Relaxed surfaces of TaGaNi2 (Fm-3m)

Miller indices refer to the conventional cell with roughly a = 5.9 Å. A slab's termination, or an adsorbate's site, needn't be the most stable one. Unless it was free, the lattice is the bulk crystal's, which may come from another functional.

A (110) slab (4 Ga, 8 Ni and 4 Ta atoms), relaxed in RPBE:
16
Lattice="4.2618 0 0 0 6.0271 0 0 0 21.2927" pbc="T T F"
Ta 0 0 7.425
Ga 0 3.014 7.4
Ni 2.131 1.443 7.585
Ni 2.131 4.584 7.585
Ni 0 1.431 9.471
Ni 0 4.596 9.471
Ta 2.131 3.014 9.575
Ga 2.131 0 9.688
Ga 0 3.014 11.605
Ta 0 0 11.718
Ni 2.131 1.583 11.821
Ni 2.131 4.444 11.821
Ni 0 1.57 13.708
Ni 0 4.457 13.708
Ga 2.131 0 13.893
Ta 2.131 3.014 13.868

A (110) slab with H added as an adsorbate (8 Ga, 1 H, 16 Ni and 8 Ta atoms), relaxed in RPBE with the first 16 atoms held:
33
Lattice="4.2618 6.0271 0 -4.2618 6.0271 0 0 0 21.2927" pbc="T T F"
Ta 0 0 6.175
Ga 0 3.014 6.15
Ta 0 6.027 6.175
Ga 0 9.041 6.15
Ni -2.131 4.584 6.335
Ni 2.131 4.584 6.335
Ni -2.131 7.47 6.335
Ni 2.131 7.47 6.335
Ni 0 1.431 8.221
Ni 0 4.596 8.221
Ni 0 7.458 8.221
Ni 0 10.624 8.221
Ta -2.131 3.014 8.325
Ta 2.131 3.014 8.325
Ga -2.131 6.027 8.438
Ga 2.131 6.027 8.438
Ga 0 9.041 10.334
Ga 0 3.013 10.351
Ta 0 6.043 10.468
Ta 0 12.038 10.468
Ni -2.12 4.437 10.588
Ni 2.12 4.437 10.588
Ni -2.142 7.617 10.589
Ni 2.142 7.617 10.589
Ni 0 7.652 12.446
Ni 0 10.429 12.446
Ni 0 1.505 12.469
Ni 0 4.522 12.469
Ta -2.118 3.014 12.633
Ta 2.118 3.014 12.633
Ga -2.131 6.027 12.645
Ga 2.131 6.027 12.645
H 0 3.014 13.472

A (110) slab with H added as an adsorbate (8 Ga, 1 H, 16 Ni and 8 Ta atoms), relaxed in RPBE with the first 16 atoms held:
33
Lattice="4.2618 6.0271 0 -4.2618 6.0271 0 0 0 21.2927" pbc="T T F"
Ta 0 0 6.175
Ga 0 3.014 6.15
Ta 0 6.027 6.175
Ga 0 9.041 6.15
Ni -2.131 4.584 6.335
Ni 2.131 4.584 6.335
Ni -2.131 7.47 6.335
Ni 2.131 7.47 6.335
Ni 0 1.431 8.221
Ni 0 4.596 8.221
Ni 0 7.458 8.221
Ni 0 10.624 8.221
Ta -2.131 3.014 8.325
Ta 2.131 3.014 8.325
Ga -2.131 6.027 8.438
Ga 2.131 6.027 8.438
Ga 0.029 3.014 10.358
Ga -0.029 9.041 10.358
Ta 0 0 10.469
Ni -2.131 4.425 10.537
Ta 0 6.027 10.469
Ni 2.131 7.629 10.537
Ni 2.131 4.489 10.554
Ni -2.131 7.565 10.554
Ni 0.024 1.571 12.429
Ni 0.024 4.456 12.429
Ni -0.024 7.598 12.429
Ni -0.024 10.483 12.429
Ta -2.131 3.014 12.591
Ga -2.131 5.99 12.615
Ga 2.131 6.064 12.615
Ta 2.131 3.014 12.826
H 2.131 3.014 14.619

A (110) slab with OH added as an adsorbate (8 Ga, 1 H, 16 Ni, 1 O and 8 Ta atoms), relaxed in RPBE with the first 16 atoms held:
34
Lattice="4.2618 6.0271 0 -4.2618 6.0271 0 0 0 21.2927" pbc="T T F"
Ta 0 0 6.175
Ga 0 3.014 6.15
Ta 0 6.027 6.175
Ga 0 9.041 6.15
Ni -2.131 4.584 6.335
Ni 2.131 4.584 6.335
Ni -2.131 7.47 6.335
Ni 2.131 7.47 6.335
Ni 0 1.431 8.221
Ni 0 4.596 8.221
Ni 0 7.458 8.221
Ni 0 10.624 8.221
Ta -2.131 3.014 8.325
Ta 2.131 3.014 8.325
Ga -2.131 6.027 8.438
Ga 2.131 6.027 8.438
Ga 0.034 3.014 10.349
Ga -0.034 9.041 10.349
Ni -2.131 4.437 10.501
Ta 0.006 6.026 10.472
Ta 4.256 6.026 10.472
Ni 2.131 7.631 10.504
Ni 2.131 4.453 10.616
Ni -2.131 7.573 10.575
Ni 0.032 1.587 12.42
Ni 0.034 4.445 12.425
Ni -0.032 7.614 12.42
Ni -0.034 10.472 12.425
Ta -2.131 3.019 12.552
Ga -2.131 5.965 12.599
Ga 2.131 6.102 12.604
Ta 2.131 3.026 12.963
O 2.131 3.036 14.862
H 2.131 3.684 15.58

A (110) slab with OH added as an adsorbate (8 Ga, 1 H, 16 Ni, 1 O and 8 Ta atoms), relaxed in RPBE with the first 16 atoms held:
34
Lattice="4.2618 6.0271 0 -4.2618 6.0271 0 0 0 21.2927" pbc="T T F"
Ta 0 0 6.175
Ga 0 3.014 6.15
Ta 0 6.027 6.175
Ga 0 9.041 6.15
Ni -2.131 4.584 6.335
Ni 2.131 4.584 6.335
Ni -2.131 7.47 6.335
Ni 2.131 7.47 6.335
Ni 0 1.431 8.221
Ni 0 4.596 8.221
Ni 0 7.458 8.221
Ni 0 10.624 8.221
Ta -2.131 3.014 8.325
Ta 2.131 3.014 8.325
Ga -2.131 6.027 8.438
Ga 2.131 6.027 8.438
Ga 0 9.041 10.343
Ga 0 3.014 10.398
Ta 0 6.085 10.442
Ta 0 11.996 10.442
Ni -2.111 4.413 10.609
Ni 2.111 4.413 10.609
Ni -2.151 7.642 10.609
Ni 2.151 7.642 10.609
Ni 0 1.257 12.453
Ni 0 4.77 12.453
Ni 0 7.705 12.472
Ni 0 10.377 12.472
Ga -2.131 6.027 12.642
Ga 2.131 6.027 12.642
Ta -2.022 3.014 12.671
Ta 2.022 3.014 12.671
O 0 3.014 13.857
H 0 3.014 14.835
